Relaxed structures: PbFCl

Films of PbFCl with (11-20) faces were cut to different thicknesses. Each has the bulk's composition, and bare surfaces. Indices refer to the conventional cell of the ordered crystal (P63/mmc). The in-plane lattice was held at the bulk's, and all atoms relaxed.

PbFCl (P63/mmc), relaxed in r2SCAN (VASP):
{"group": "P6_3/mmc", "cell": {"a": 4.226, "c": 8.179}, "sites": [["Cl", "2a", 0, 0, 0], ["F", "2c", "1/3", "2/3", 0.25], ["Pb", "2d", "1/3", "2/3", 0.75]]}

The (11-20) surface of PbFCl (P63/mmc), 4.3 Å film, relaxed in r2SCAN (VASP):
12
Lattice="8.1801 0 0 0 7.3196 0 0 0 15.1286" pbc="T T F"
F 6.135 1.187 6.41
F 2.045 6.133 6.41
Cl 0 3.66 6.647
Cl 4.09 3.66 6.647
Pb 2.045 1.148 6.893
Pb 6.135 6.172 6.893
Pb 6.135 2.512 8.235
Pb 2.045 4.808 8.235
Cl 0 0 8.481
Cl 4.09 0 8.481
F 2.045 2.473 8.719
F 6.135 4.846 8.719

The (11-20) surface of PbFCl (P63/mmc), 4.3 Å film, relaxed in PBE (GPAW):
12
Lattice="8.3896 0 0 0 7.3678 0 0 0 15.1286" pbc="T T F"
F 6.292 1.155 6.362
F 2.097 6.213 6.362
Cl 0 3.684 6.625
Cl 4.195 3.684 6.625
Pb 2.097 1.173 6.945
Pb 6.292 6.195 6.945
Pb 6.292 2.511 8.183
Pb 2.097 4.856 8.183
Cl 0 0 8.503
Cl 4.195 0 8.503
F 2.097 2.529 8.766
F 6.292 4.838 8.766

The (11-20) surface of PbFCl (P63/mmc), 6.4 Å film, relaxed in r2SCAN (VASP):
18
Lattice="8.1801 0 0 0 7.3196 0 0 0 17.2572" pbc="T T F"
Pb 2.045 1.457 6.548
Pb 6.135 5.863 6.548
F 6.135 0.824 6.583
Cl 0 3.66 6.65
Cl 4.09 3.66 6.65
F 2.045 6.496 6.583
Cl 0 0 8.629
Cl 4.09 0 8.629
Pb 6.135 2.167 8.629
F 2.045 2.283 8.629
F 6.135 5.037 8.629
Pb 2.045 5.153 8.629
Cl 0 3.66 10.608
Cl 4.09 3.66 10.608
F 6.135 0.824 10.674
Pb 2.045 1.457 10.709
Pb 6.135 5.863 10.709
F 2.045 6.496 10.674

The (11-20) surface of PbFCl (P63/mmc), 6.4 Å film, relaxed in PBE (GPAW):
18
Lattice="8.3896 0 0 0 7.3678 0 0 0 17.2572" pbc="T T F"
Pb 2.097 1.626 6.494
Cl 0 3.684 6.532
Cl 4.195 3.684 6.532
Pb 6.292 5.742 6.494
F 6.292 0.684 6.566
F 2.097 6.684 6.566
Cl 0 0 8.629
Cl 4.195 0 8.629
Pb 6.292 1.949 8.629
F 2.097 2.341 8.629
F 6.292 5.026 8.629
Pb 2.097 5.418 8.629
F 6.292 0.684 10.691
Cl 0 3.684 10.725
Cl 4.195 3.684 10.725
F 2.097 6.684 10.691
Pb 2.097 1.626 10.763
Pb 6.292 5.742 10.763

The (11-20) surface of PbFCl (P63/mmc), 8.5 Å film, relaxed in r2SCAN (VASP):
24
Lattice="8.1801 0 0 0 7.3196 0 0 0 19.3857" pbc="T T F"
F 6.135 1.07 6.413
F 2.045 6.25 6.413
Cl 0 3.66 6.626
Cl 4.09 3.66 6.626
Pb 2.045 1.219 6.784
Pb 6.135 6.101 6.784
Pb 6.135 2.45 8.288
Pb 2.045 4.87 8.288
Cl 0 0 8.445
Cl 4.09 0 8.445
F 2.045 2.36 8.754
F 6.135 4.96 8.754
F 6.135 1.3 10.632
F 2.045 6.019 10.632
Cl 0 3.66 10.94
Cl 4.09 3.66 10.94
Pb 2.045 1.21 11.098
Pb 6.135 6.11 11.098
Pb 6.135 2.441 12.602
Pb 2.045 4.878 12.602
Cl 0 0 12.76
Cl 4.09 0 12.76
F 2.045 2.59 12.973
F 6.135 4.73 12.973

The (11-20) surface of PbFCl (P63/mmc), 8.5 Å film, relaxed in PBE (GPAW):
24
Lattice="8.3896 0 0 0 7.3678 0 0 0 19.3857" pbc="T T F"
F 6.292 1.054 6.339
F 2.097 6.314 6.339
Cl 0 3.684 6.598
Cl 4.195 3.684 6.598
Pb 2.097 1.238 6.793
Pb 6.292 6.13 6.793
Pb 6.292 2.443 8.208
Pb 2.097 4.925 8.208
Cl 0 0 8.374
Cl 4.195 0 8.374
F 2.097 2.37 8.788
F 6.292 4.998 8.788
F 6.292 1.314 10.598
F 2.097 6.054 10.598
Cl 0 3.684 11.012
Cl 4.195 3.684 11.012
Pb 2.097 1.241 11.178
Pb 6.292 6.127 11.178
Pb 6.292 2.446 12.593
Pb 2.097 4.922 12.593
Cl 0 0 12.787
Cl 4.195 0 12.787
F 2.097 2.63 13.046
F 6.292 4.738 13.046
